Relaxed crystal structures

BeHgSi2As4 (I-4), relaxed in r2SCAN:
{"group": "I-4", "cell": {"a": 5.59, "c": 10.938}, "sites": [["Be", "2a", 0, 0, 0], ["Hg", "2c", 0, 0.5, 0.25], ["Si", "2b", 0, 0, 0.5], ["Si", "2d", 0, 0.5, 0.75], ["As", "8g", 0.2254, 0.262, 0.8854]]}
